Relaxed structures from a DFT study of an O vacancy holding one H in amorphous InGaZnO4 of low density (4.75 g/cm³)

They can include metastable forms and reference structures, such as a clean host or a free molecule. Learned potentials proposed many of the starting structures, and made any amorphous part.

A periodic cell (Ga24HIn24O95Zn24, charge -1), relaxed in HSE06:
168
Lattice="13.7735 0 0 0 13.7735 0 0 0 13.7735" pbc="T T T"
O 8.679 8.433 0.014
O 3.478 9.797 0.027
O 0.922 12.217 0.108
Ga 13.12 1.552 0.245
O 11.961 0.13 0.289
O 8.589 2.157 0.366
O 2.546 7.022 0.384
O 5.723 7.74 0.415
O 5.399 2.745 0.523
Ga 1.896 10.73 0.592
O 9.896 5.371 0.662
In 10.625 8.933 0.68
Zn 12.651 12.103 0.737
Ga 2.458 5.191 0.753
Ga 7.512 7.153 0.808
Zn 4.806 0.975 0.907
Zn 7.07 12.697 0.92
O 3.092 0.175 1.022
O 6.785 10.849 0.981
O 7.23 5.352 1.429
O 8.945 13.382 1.519
O 12.294 4.827 1.551
In 4.085 7.569 1.681
Zn 5.582 4.134 1.866
O 3.983 5.267 1.89
O 13.341 2.033 1.995
O 6.227 0.303 2.223
O 1.398 4.587 2.181
Ga 10.829 5.77 2.214
In 8.068 1.458 2.302
O 11.104 7.588 2.279
O 9.85 10.102 2.282
O 2.325 11.277 2.29
Zn 7.744 9.99 2.382
Ga 13.489 3.81 2.511
O 7.705 8.014 2.584
O 11.99 12.438 2.553
O 4.809 9.374 2.817
In 2.425 13.484 2.879
Zn 12.774 0.351 3.047
O 6.994 3.157 3.008
In 10.027 12.082 2.961
Zn 8.018 4.833 3.223
Ga 3.75 10.787 3.285
O 3.179 7.332 3.525
Zn 10.047 8.519 3.483
O 3.743 1.327 3.685
O 9.838 5.264 3.665
In 2.587 5.375 3.707
Ga 5.263 0.26 3.821
O 0.725 13.671 3.845
O 4.161 12.514 3.885
O 9.205 1.87 4.045
O 8.075 11.078 4.036
H 13.238 4.022 4.059
O 6.799 5.906 4.428
Ga 7.508 7.551 4.373
O 3.923 4.1 4.675
In 4.4 8.516 4.727
O 12.2 1.034 4.806
Zn 7.492 2.353 4.835
O 9.784 13.031 4.823
O 6.627 0.495 4.97
O 9.085 8.266 5.047
Zn 7.856 12.807 5.039
Ga 10.423 0.959 5.129
Ga 3.24 2.435 5.097
O 3.337 10.249 5.051
O 1.428 2.515 5.434
O 1.408 5.679 5.421
O 6.471 8.698 5.559
In 0.317 0.704 5.729
In 5.476 4.96 5.751
In 10.105 5.084 5.934
In 8.238 10.026 5.879
Zn 3.22 11.914 5.925
O 6.67 3.341 6.128
In 0.28 4.121 6.143
O 4.412 7.033 6.118
O 1.9 13.264 6.45
O 12.041 3.944 6.492
O 4.005 1.669 6.565
Zn 2.671 6.396 6.66
O 7.459 11.85 6.73
O 10.204 1.588 6.915
Zn 5.775 2.076 7.211
O 4.349 12.701 7.353
Ga 3.13 0.357 7.513
O 13.319 1.534 7.549
In 5.889 7.745 7.455
Ga 11.72 2.49 7.604
O 6.108 5.579 7.623
O 9.344 9.901 7.641
O 3.558 4.853 7.657
Ga 6.122 12.734 7.752
O 6.863 0.637 7.959
Zn 8.77 0.913 8
O 0.73 4.2 8.255
O 7.737 7.505 8.315
O 2.169 7.118 8.417
In 8.601 11.42 8.791
Zn 0.848 2.136 8.88
Ga 2.17 5.192 8.939
Ga 7.456 5.774 8.877
O 5.003 8.92 8.883
O 2.431 1.055 9.026
O 5.65 2.961 8.966
Ga 4.887 4.628 9.016
Zn 9.108 8.561 9.07
O 9.525 13.171 9.123
O 6.577 11.76 9.218
O 12.66 6.732 9.254
O 11.488 3.113 9.378
O 8.904 4.98 9.486
Zn 3.447 8.149 9.644
In 0.581 7.798 9.774
O 8.429 1.789 9.885
In 13.123 4.728 9.902
Ga 6.513 1.835 10.093
O 6.023 5.726 10.103
Zn 9.663 3.354 10.19
O 3.383 4.449 10.159
In 6.137 10.049 10.248
O 8.316 9.965 10.338
O 5.392 0.393 10.51
Zn 3.461 0.997 10.613
O 0.222 2.811 10.616
O 1.229 5.835 10.558
O 2.017 9.024 10.609
Ga 9.35 0.313 10.68
O 9.627 7.594 10.745
O 12.99 8.99 10.958
Zn 12.249 2.098 11.11
In 11.651 7.365 11.06
Zn 8.982 5.799 11.278
O 3.685 7.133 11.432
O 10.858 0.883 11.484
O 12.078 5.404 11.562
Ga 2.874 5.402 11.656
O 6.503 2.719 11.779
O 6.359 8.626 11.789
Zn 8.397 8.713 11.904
O 5.391 11.168 11.852
Ga 5.041 12.948 11.893
O 3.19 13.203 11.928
O 3.415 2.269 12.037
In 5.696 6.59 12
Zn 1.523 2.796 12.128
O 9.619 4.074 12.053
O 8.507 13.689 12.261
Ga 4.868 3.206 12.582
In 2.419 8.427 12.569
O 4.507 4.992 12.689
O 7.609 6.076 12.697
Ga 12.967 9.383 12.764
Zn 7.198 1.284 12.866
O 12.235 2.758 13
O 1.834 4.542 12.96
O 0.873 1.213 13.073
O 11.827 7.916 13.11
In 11.466 4.604 13.307
Ga 2.045 13.599 13.302
O 5.91 13.661 13.377
In 10.068 0.571 13.509
In 5.591 9.819 13.465
O 0.846 9.401 13.573
In 8.277 4.255 13.671
O 11.883 10.543 13.687

A periodic cell (Ga24HIn24O95Zn24, charge +1), relaxed in r2SCAN:
168
Lattice="13.7735 0 0 0 13.7735 0 0 0 13.7735" pbc="T T T"
Ga 13.129 1.479 0.182
O 3.481 9.781 0.178
O 0.899 12.267 0.207
O 8.588 2.194 0.432
O 2.657 7.051 0.351
O 5.69 7.779 0.383
O 9.889 5.367 0.574
In 10.52 9.031 0.605
O 11.975 0.179 0.701
O 5.333 2.885 0.669
Ga 3.071 5.269 0.717
Ga 1.882 10.774 0.686
Ga 7.453 7.17 0.842
Zn 12.628 12.074 0.765
Zn 4.815 1.051 0.938
Zn 7.081 12.77 0.934
O 3.068 0.301 0.991
Ga 0.393 4.454 1.015
O 6.75 10.929 0.967
O 12.507 5.134 1.054
O 0.139 2.594 1.483
O 7.322 5.387 1.506
O 8.938 13.423 1.591
In 4.056 7.899 1.696
Ga 10.981 5.886 1.961
Zn 5.737 4.203 2.08
O 1.786 4.837 2.081
O 4.329 5.542 2.086
O 6.237 0.398 2.225
O 11.097 7.68 2.189
O 9.627 10.053 2.22
H 13.453 2.586 2.347
O 2.396 11.382 2.349
In 8.131 1.472 2.395
Zn 7.505 9.98 2.433
O 7.569 8.019 2.599
O 11.891 11.931 2.607
O 4.952 9.535 2.892
In 9.836 11.985 2.943
In 2.474 13.592 2.878
O 7.172 3.212 3.127
Zn 8.264 4.887 3.228
Ga 3.858 10.936 3.339
O 10.156 5.1 3.428
Zn 10.017 8.52 3.434
O 3.076 7.612 3.506
Zn 12.74 13.28 3.464
O 0.71 0.124 3.749
O 3.767 1.464 3.66
Ga 5.308 0.429 3.843
In 2.748 5.593 3.751
O 4.216 12.67 3.935
In 11.441 3.452 4.027
O 7.917 11.099 4.032
O 9.483 1.983 4.143
Ga 7.508 7.57 4.396
O 7.063 5.842 4.518
O 4.011 4.199 4.701
In 4.387 8.61 4.783
O 9.665 12.943 4.827
O 12.191 0.646 4.934
O 6.741 0.653 4.929
Zn 7.733 2.458 4.953
O 9.077 8.339 5.007
Ga 3.26 2.555 5.089
O 3.406 10.387 5.092
Zn 7.717 12.801 5.056
Ga 10.407 0.754 5.272
O 1.441 2.627 5.405
O 1.443 5.734 5.413
O 6.45 8.677 5.596
In 5.645 4.944 5.742
In 0.365 0.819 5.752
In 8.189 10.051 5.886
O 4.392 6.982 6.048
Zn 3.276 12.038 5.96
O 12.066 3.724 6.211
In 0.309 4.211 6.181
O 6.855 3.368 6.267
O 1.956 13.407 6.407
O 4.051 1.773 6.543
Zn 2.696 6.362 6.734
O 7.391 11.872 6.759
O 10.197 1.5 6.981
Zn 5.809 2.131 7.241
O 4.329 12.81 7.422
Ga 3.151 0.499 7.529
In 5.803 7.725 7.47
O 13.335 1.57 7.588
Ga 11.703 2.474 7.565
O 5.923 5.543 7.71
O 9.248 9.85 7.666
O 3.374 4.798 7.782
Ga 6.097 12.779 7.822
O 6.845 0.678 7.995
Zn 8.734 0.899 8.064
O 0.592 4.263 8.293
O 2.106 7.116 8.478
O 7.574 7.458 8.455
O 4.889 8.957 8.842
In 8.568 11.399 8.825
Zn 0.81 2.192 8.934
O 2.434 1.19 9.046
O 5.545 2.936 9.034
Ga 2.031 5.229 9.039
Ga 7.265 5.716 8.979
Ga 4.701 4.563 9.11
Zn 9.011 8.512 9.073
O 12.601 6.821 9.24
O 9.49 13.157 9.158
O 11.42 3.123 9.322
O 6.552 11.816 9.289
O 8.768 4.953 9.488
Zn 3.402 8.148 9.674
In 12.941 4.779 9.83
In 0.518 7.893 9.789
O 8.395 1.759 9.971
Zn 9.585 3.352 10.12
Ga 6.48 1.865 10.165
O 5.838 5.618 10.225
In 6.057 10.057 10.212
O 3.175 4.397 10.308
O 8.243 9.943 10.352
O 5.358 0.428 10.548
Zn 3.442 1.03 10.641
O 2.006 9.076 10.64
Ga 9.356 0.264 10.738
O 0.115 2.877 10.662
O 1.068 5.884 10.674
O 9.531 7.56 10.747
Zn 12.215 2.009 11.037
In 11.573 7.443 11.049
O 12.954 9.064 10.964
Zn 8.882 5.779 11.276
O 11.872 5.414 11.446
O 3.58 7.086 11.441
O 10.972 0.684 11.454
Ga 2.607 5.446 11.732
O 6.253 8.617 11.737
O 5.325 11.189 11.841
O 6.436 2.765 11.88
Zn 8.299 8.689 11.878
Ga 5.02 12.976 11.922
O 3.163 13.216 11.923
O 9.477 3.998 12.006
O 3.355 2.263 12.135
Zn 1.498 2.789 12.076
In 5.561 6.612 12.074
O 8.578 13.764 12.376
In 2.404 8.495 12.597
Ga 4.803 3.197 12.698
O 7.474 6.023 12.695
Ga 12.943 9.432 12.774
O 0.776 1.139 12.888
Zn 7.235 1.309 12.906
O 4.186 4.972 12.912
O 11.901 2.528 13.073
In 11.294 4.496 13.122
O 11.775 7.975 13.092
O 1.567 4.492 13.242
Ga 2.029 13.616 13.297
In 5.615 9.865 13.429
O 5.894 13.724 13.393
In 10.197 0.764 13.527
O 0.825 9.463 13.619
O 11.822 10.617 13.621
In 8.183 4.248 13.684
O 8.589 8.409 13.747

A periodic cell (Ga24HIn24O95Zn24, charge +1), relaxed in HSE06:
168
Lattice="13.7735 0 0 0 13.7735 0 0 0 13.7735" pbc="T T T"
Ga 13.118 1.487 0.173
O 3.468 9.803 0.153
O 0.891 12.259 0.176
O 8.602 2.207 0.436
O 2.67 7.063 0.36
O 5.685 7.788 0.39
O 11.949 0.188 0.644
O 9.922 5.357 0.57
In 10.532 9.016 0.612
O 5.291 2.88 0.665
Ga 3.078 5.279 0.714
Ga 1.862 10.772 0.676
Zn 12.59 12.082 0.744
Ga 7.444 7.183 0.848
Zn 4.8 1.039 0.936
O 3.042 0.302 1.004
Ga 0.405 4.46 1.017
O 12.524 5.143 1.04
O 6.744 10.91 0.967
Zn 7.066 12.756 0.962
O 0.092 2.61 1.486
O 7.342 5.391 1.49
O 8.901 13.404 1.638
In 4.065 7.874 1.712
Zn 5.755 4.196 2.049
Ga 11.003 5.885 1.96
O 1.796 4.836 2.079
O 4.333 5.53 2.082
O 6.22 0.41 2.22
O 11.118 7.675 2.192
O 9.666 10.051 2.228
H 13.365 2.627 2.324
O 2.348 11.375 2.345
In 8.137 1.458 2.392
Zn 7.559 9.978 2.416
O 7.551 8.021 2.601
O 11.886 11.952 2.598
O 4.885 9.529 2.897
In 9.842 11.99 2.95
In 2.471 13.593 2.888
O 7.196 3.204 3.105
Zn 8.271 4.886 3.229
Ga 3.796 10.926 3.344
O 10.17 5.103 3.418
O 3.097 7.573 3.519
Zn 10.074 8.536 3.458
Zn 12.77 13.223 3.53
O 3.762 1.449 3.695
O 0.736 0.076 3.806
Ga 5.297 0.402 3.835
In 2.742 5.572 3.754
O 4.194 12.654 3.904
In 11.457 3.467 4.029
O 7.955 11.079 4.037
O 9.477 1.958 4.144
Ga 7.513 7.575 4.393
O 7.065 5.848 4.515
O 3.998 4.201 4.731
In 4.377 8.615 4.784
O 9.685 12.936 4.833
O 6.741 0.617 4.898
Zn 7.707 2.426 4.936
O 12.206 0.6 4.981
O 9.085 8.332 5
Ga 3.263 2.547 5.115
O 3.367 10.371 5.099
Zn 7.74 12.782 5.063
Ga 10.419 0.752 5.274
O 1.442 2.613 5.438
O 1.441 5.718 5.414
O 6.452 8.676 5.586
In 5.654 4.947 5.729
In 0.368 0.809 5.784
In 8.2 10.035 5.882
Zn 3.215 11.987 6.018
O 4.384 7.023 6.069
O 6.819 3.351 6.236
O 12.086 3.734 6.223
In 0.322 4.205 6.197
O 1.925 13.376 6.465
O 4.034 1.759 6.573
Zn 2.687 6.382 6.733
O 7.38 11.837 6.748
O 10.204 1.501 6.983
Zn 5.802 2.128 7.259
O 4.32 12.784 7.429
Ga 3.146 0.473 7.546
In 5.806 7.739 7.465
O 13.332 1.575 7.604
Ga 11.705 2.48 7.563
O 5.926 5.553 7.683
O 9.262 9.86 7.654
O 3.377 4.83 7.793
Ga 6.095 12.757 7.806
O 6.846 0.651 7.943
Zn 8.732 0.884 8.06
O 0.604 4.278 8.3
O 7.593 7.455 8.399
O 2.092 7.137 8.481
In 8.562 11.385 8.815
Zn 0.819 2.189 8.943
Ga 7.267 5.728 8.943
O 4.915 8.945 8.866
O 5.566 2.959 9.044
Ga 2.036 5.251 9.046
O 2.434 1.171 9.057
Ga 4.707 4.581 9.105
Zn 9.016 8.507 9.056
O 12.61 6.823 9.248
O 9.467 13.139 9.161
O 11.424 3.145 9.313
O 6.555 11.795 9.27
O 8.749 4.955 9.481
Zn 3.391 8.171 9.672
In 12.954 4.791 9.823
In 0.515 7.9 9.794
O 8.383 1.759 9.961
Zn 9.576 3.36 10.106
Ga 6.476 1.89 10.191
O 5.843 5.661 10.194
In 6.065 10.062 10.227
O 3.191 4.431 10.306
O 8.24 9.933 10.335
O 5.373 0.437 10.559
Zn 3.447 1.016 10.649
Ga 9.348 0.265 10.723
O 0.12 2.892 10.661
O 1.082 5.899 10.677
O 9.543 7.56 10.74
O 1.993 9.071 10.655
Zn 12.216 2.025 10.997
In 11.575 7.441 11.046
O 12.942 9.06 10.957
Zn 8.868 5.782 11.263
O 10.967 0.709 11.407
O 11.903 5.421 11.445
O 3.59 7.108 11.458
Ga 2.624 5.468 11.73
O 6.26 8.631 11.757
O 5.336 11.195 11.845
O 6.43 2.768 11.896
Zn 8.309 8.688 11.879
Ga 5.029 12.979 11.927
O 3.174 13.223 11.943
O 9.492 4.013 12.001
O 3.356 2.283 12.112
Zn 1.498 2.802 12.087
In 5.57 6.625 12.056
O 8.601 0.025 12.375
In 2.406 8.503 12.606
Ga 4.793 3.207 12.698
O 7.466 6.015 12.684
Ga 12.937 9.429 12.765
O 0.78 1.154 12.907
Zn 7.235 1.313 12.928
O 4.192 4.986 12.906
O 11.878 2.533 13.067
In 11.315 4.511 13.109
O 11.77 7.977 13.081
O 1.578 4.508 13.247
Ga 2.019 13.612 13.301
In 5.594 9.87 13.437
O 5.9 13.72 13.397
In 10.218 0.839 13.465
O 0.816 9.453 13.612
O 11.811 10.601 13.615
In 8.222 4.269 13.684
O 8.608 8.394 13.753

A periodic cell (Ga24HIn24O95Zn24, charge +1), relaxed in r2SCAN:
168
Lattice="13.7735 0 0 0 13.7735 0 0 0 13.7735" pbc="T T T"
O 3.445 9.71 0.143
O 0.923 12.303 0.241
Ga 13.105 1.562 0.318
O 8.602 2.176 0.253
O 5.562 2.839 0.448
O 2.277 7.103 0.353
O 5.616 7.722 0.404
O 11.975 0.118 0.465
O 9.718 5.421 0.581
In 10.518 9.057 0.596
Ga 1.897 10.785 0.654
Zn 4.819 1.099 0.837
Ga 7.432 7.193 0.786
Zn 12.652 12.08 0.767
Ga 2.057 5.33 0.854
Zn 7.04 12.715 0.878
O 3.104 0.323 1.023
O 6.724 10.884 0.996
Zn 5.237 4.6 1.183
O 12.19 4.887 1.395
O 7.057 5.382 1.36
In 3.859 7.778 1.601
O 8.893 13.427 1.57
O 3.671 5.393 1.857
Ga 10.754 5.938 2.003
In 7.964 1.444 2.133
O 13.283 2.057 2.083
O 6.143 0.331 2.157
O 11.068 7.708 2.179
O 9.759 10.167 2.227
O 2.465 11.371 2.307
O 1.107 4.718 2.355
Zn 7.677 10.022 2.397
O 7.696 8.031 2.546
Ga 13.213 3.878 2.575
O 12.021 12.331 2.644
O 4.866 9.402 2.806
Zn 12.901 0.201 2.928
In 9.991 12.125 2.917
In 2.525 13.532 2.894
O 7.348 3.089 3.064
Zn 7.965 4.897 3.083
Ga 3.896 10.869 3.312
Zn 10.02 8.584 3.431
O 9.844 5.33 3.515
O 3.04 7.465 3.498
O 3.79 1.4 3.683
Ga 5.341 0.381 3.833
In 2.53 5.476 3.755
O 0.789 13.705 3.871
O 8.074 11.127 4.044
O 4.278 12.596 3.96
Ga 7.519 7.575 4.345
In 11.17 3.979 4.403
O 6.862 5.91 4.376
O 9.747 2.387 4.454
H 12.488 1.951 4.559
O 3.9 4.189 4.692
In 4.389 8.507 4.7
O 12.301 1.032 4.823
O 9.753 13.175 4.755
O 6.814 0.644 4.87
Zn 7.799 2.476 4.851
O 9.088 8.312 4.995
Zn 7.821 12.815 5.035
Ga 3.278 2.506 5.08
O 3.449 10.305 5.06
Ga 10.456 0.941 5.32
O 1.44 2.561 5.376
O 1.367 5.709 5.495
O 6.462 8.69 5.545
In 5.558 4.95 5.674
In 0.543 0.675 5.805
In 8.217 10.026 5.88
Zn 3.397 11.947 5.948
O 6.794 3.365 6.106
O 4.405 6.977 6.062
In 0.379 4.118 6.303
O 12.085 3.771 6.367
O 4.064 1.707 6.529
O 2.046 13.252 6.507
Zn 2.704 6.357 6.719
O 7.503 11.897 6.751
O 10.372 1.409 7.105
Zn 5.85 2.118 7.139
In 5.864 7.713 7.434
O 4.446 12.75 7.401
O 13.441 1.571 7.548
Ga 3.253 0.41 7.559
O 6.018 5.522 7.614
O 9.333 9.824 7.625
Ga 11.799 2.461 7.696
O 3.449 4.789 7.739
Ga 6.199 12.754 7.828
O 6.895 0.691 8.018
Zn 8.812 0.847 8.053
O 7.722 7.415 8.257
O 0.709 4.19 8.371
O 2.179 7.11 8.46
Ga 7.404 5.695 8.84
In 8.656 11.341 8.814
O 5.613 2.917 8.928
O 4.995 8.912 8.866
O 2.489 1.113 9.039
Zn 0.906 2.164 8.968
Ga 4.834 4.574 9.029
Zn 9.082 8.468 9.027
Ga 2.159 5.215 9.059
O 9.584 13.093 9.106
O 12.65 6.723 9.281
O 6.652 11.795 9.292
O 11.53 3.127 9.411
O 8.871 4.907 9.423
Zn 3.456 8.151 9.659
In 0.564 7.833 9.761
O 8.491 1.713 9.902
Ga 6.535 1.746 9.978
In 13.112 4.746 9.989
Zn 9.65 3.311 10.146
O 5.984 5.679 10.095
In 6.116 10.056 10.239
O 3.377 4.435 10.286
O 8.3 9.882 10.313
O 5.362 0.354 10.475
Zn 3.462 1 10.647
O 1.212 5.862 10.641
O 2.025 9.076 10.566
Ga 9.434 0.214 10.671
O 0.229 2.81 10.705
O 9.596 7.534 10.706
O 12.989 9.005 10.956
Zn 12.307 2.026 11.114
In 11.627 7.375 11.071
Zn 8.933 5.759 11.208
O 11.018 0.717 11.377
O 3.64 7.139 11.486
O 12.047 5.401 11.617
O 6.54 2.69 11.665
Ga 2.847 5.426 11.773
O 6.323 8.629 11.77
Zn 8.367 8.655 11.857
O 5.317 11.153 11.857
Ga 5.011 12.943 11.893
O 9.538 4.029 11.996
In 5.661 6.615 11.958
O 3.153 13.216 11.96
O 3.436 2.238 12.109
Zn 1.569 2.803 12.175
O 8.634 13.689 12.29
Ga 4.932 3.188 12.469
In 2.317 8.494 12.531
O 7.57 6.081 12.634
Zn 7.269 1.243 12.726
Ga 12.918 9.451 12.746
O 4.568 4.977 12.799
O 1.782 4.533 13.032
O 0.83 1.263 13.107
O 11.908 2.556 13.098
O 11.757 7.992 13.093
In 11.282 4.519 13.249
Ga 2.038 13.659 13.348
O 5.926 13.71 13.326
In 10.231 0.795 13.406
In 5.58 9.804 13.464
In 8.109 4.23 13.589
O 0.8 9.547 13.556
O 11.821 10.63 13.633
O 8.574 8.476 13.747

A periodic cell (Ga24HIn24O95Zn24, charge +1), relaxed in HSE06:
168
Lattice="13.7735 0 0 0 13.7735 0 0 0 13.7735" pbc="T T T"
O 3.428 9.728 0.136
O 8.598 2.196 0.244
O 0.903 12.293 0.208
Ga 13.098 1.554 0.317
O 11.936 0.138 0.412
O 5.531 2.829 0.441
O 2.278 7.12 0.379
O 5.605 7.74 0.435
O 9.772 5.404 0.577
In 10.518 9.05 0.604
Ga 1.867 10.783 0.651
Zn 12.595 12.1 0.737
Zn 4.784 1.088 0.818
Ga 7.405 7.233 0.835
Ga 2.069 5.341 0.86
Zn 7.009 12.693 0.9
O 3.063 0.323 1.031
O 6.715 10.856 0.992
Zn 5.25 4.613 1.144
O 7.085 5.401 1.34
O 12.229 4.897 1.384
In 3.852 7.779 1.62
O 8.811 13.402 1.641
O 3.682 5.391 1.852
Ga 10.795 5.937 2.002
O 6.088 0.336 2.147
In 7.906 1.433 2.089
O 13.28 2.051 2.074
O 11.075 7.712 2.182
O 9.782 10.176 2.235
O 2.41 11.374 2.31
O 1.125 4.712 2.357
Zn 7.699 10.038 2.402
Ga 13.225 3.874 2.571
O 7.673 8.052 2.571
O 11.993 12.373 2.619
O 4.803 9.414 2.822
In 9.979 12.143 2.926
In 2.514 13.54 2.904
Zn 12.912 0.204 2.969
O 7.417 3.087 3.045
Zn 7.995 4.905 3.075
Ga 3.822 10.866 3.329
O 9.885 5.327 3.505
O 3.065 7.438 3.514
Zn 10.07 8.615 3.454
O 3.774 1.392 3.708
Ga 5.318 0.363 3.832
In 2.539 5.465 3.754
O 0.8 13.716 3.905
O 4.238 12.588 3.954
O 8.101 11.12 4.06
In 11.187 3.98 4.413
O 6.897 5.912 4.381
Ga 7.535 7.584 4.363
O 9.774 2.412 4.535
H 12.497 1.952 4.602
O 3.898 4.189 4.707
In 4.385 8.518 4.708
O 6.812 0.625 4.83
Zn 7.806 2.459 4.834
O 9.767 13.185 4.768
O 12.313 1.034 4.853
O 9.102 8.324 4.997
Zn 7.837 12.813 5.046
Ga 3.278 2.505 5.101
O 3.406 10.289 5.076
Ga 10.471 0.941 5.35
O 1.444 2.56 5.416
O 1.377 5.706 5.488
In 5.576 4.951 5.646
O 6.47 8.691 5.551
In 0.549 0.677 5.835
In 8.224 10.026 5.885
Zn 3.352 11.911 5.995
O 6.759 3.341 6.064
O 4.411 7.003 6.067
In 0.39 4.134 6.306
O 12.11 3.77 6.369
O 4.053 1.688 6.543
O 2.02 13.234 6.548
Zn 2.706 6.381 6.716
O 7.492 11.883 6.749
O 10.391 1.39 7.137
Zn 5.846 2.109 7.138
In 5.866 7.709 7.435
O 4.437 12.732 7.411
Ga 3.248 0.391 7.571
O 13.442 1.558 7.568
O 6.02 5.516 7.579
O 9.331 9.828 7.624
Ga 11.812 2.464 7.698
O 3.445 4.817 7.743
Ga 6.193 12.734 7.83
O 6.889 0.671 8.008
Zn 8.813 0.82 8.064
O 7.73 7.396 8.222
O 0.715 4.206 8.366
O 2.166 7.13 8.46
Ga 7.401 5.681 8.801
In 8.644 11.313 8.827
O 5.622 2.923 8.921
O 5.012 8.888 8.884
O 2.489 1.101 9.045
Zn 0.916 2.169 8.972
Ga 4.83 4.575 9.012
Zn 9.082 8.448 9.01
Ga 2.159 5.237 9.058
O 9.564 13.057 9.122
O 12.659 6.737 9.284
O 6.646 11.755 9.278
O 11.547 3.156 9.399
O 8.852 4.882 9.396
Zn 3.446 8.16 9.665
In 0.562 7.845 9.765
O 8.482 1.697 9.895
Ga 6.524 1.737 9.969
In 13.126 4.768 9.978
O 5.976 5.704 10.048
Zn 9.652 3.3 10.129
O 3.383 4.461 10.277
O 8.285 9.851 10.308
In 6.117 10.036 10.254
O 5.365 0.335 10.472
O 1.219 5.879 10.635
O 2.017 9.066 10.591
Ga 9.434 0.207 10.663
Zn 3.463 0.978 10.653
O 0.245 2.839 10.702
O 9.611 7.521 10.693
O 12.981 9.009 10.952
Zn 12.326 2.053 11.083
In 11.632 7.382 11.067
Zn 8.94 5.739 11.17
O 11.016 0.766 11.322
O 3.649 7.147 11.508
O 12.081 5.421 11.613
O 6.525 2.664 11.65
Ga 2.86 5.436 11.765
O 6.317 8.62 11.793
In 5.677 6.6 11.924
Zn 8.365 8.614 11.862
O 5.316 11.14 11.856
Ga 5.011 12.929 11.892
O 9.577 4.028 11.986
O 3.158 13.214 11.977
O 3.435 2.249 12.085
Zn 1.573 2.816 12.19
O 8.671 13.721 12.298
Ga 4.934 3.182 12.46
In 2.319 8.493 12.549
O 7.573 6.049 12.58
Zn 7.264 1.237 12.723
Ga 12.908 9.452 12.742
O 4.594 4.976 12.777
O 1.808 4.555 13.034
O 0.824 1.269 13.108
O 11.912 2.57 13.094
O 11.743 8.002 13.081
In 11.325 4.541 13.236
In 10.257 0.907 13.332
Ga 2.016 13.651 13.345
O 5.927 13.696 13.321
In 5.557 9.8 13.468
In 8.165 4.266 13.582
O 0.787 9.534 13.554
O 11.803 10.619 13.626
O 8.585 8.442 13.76
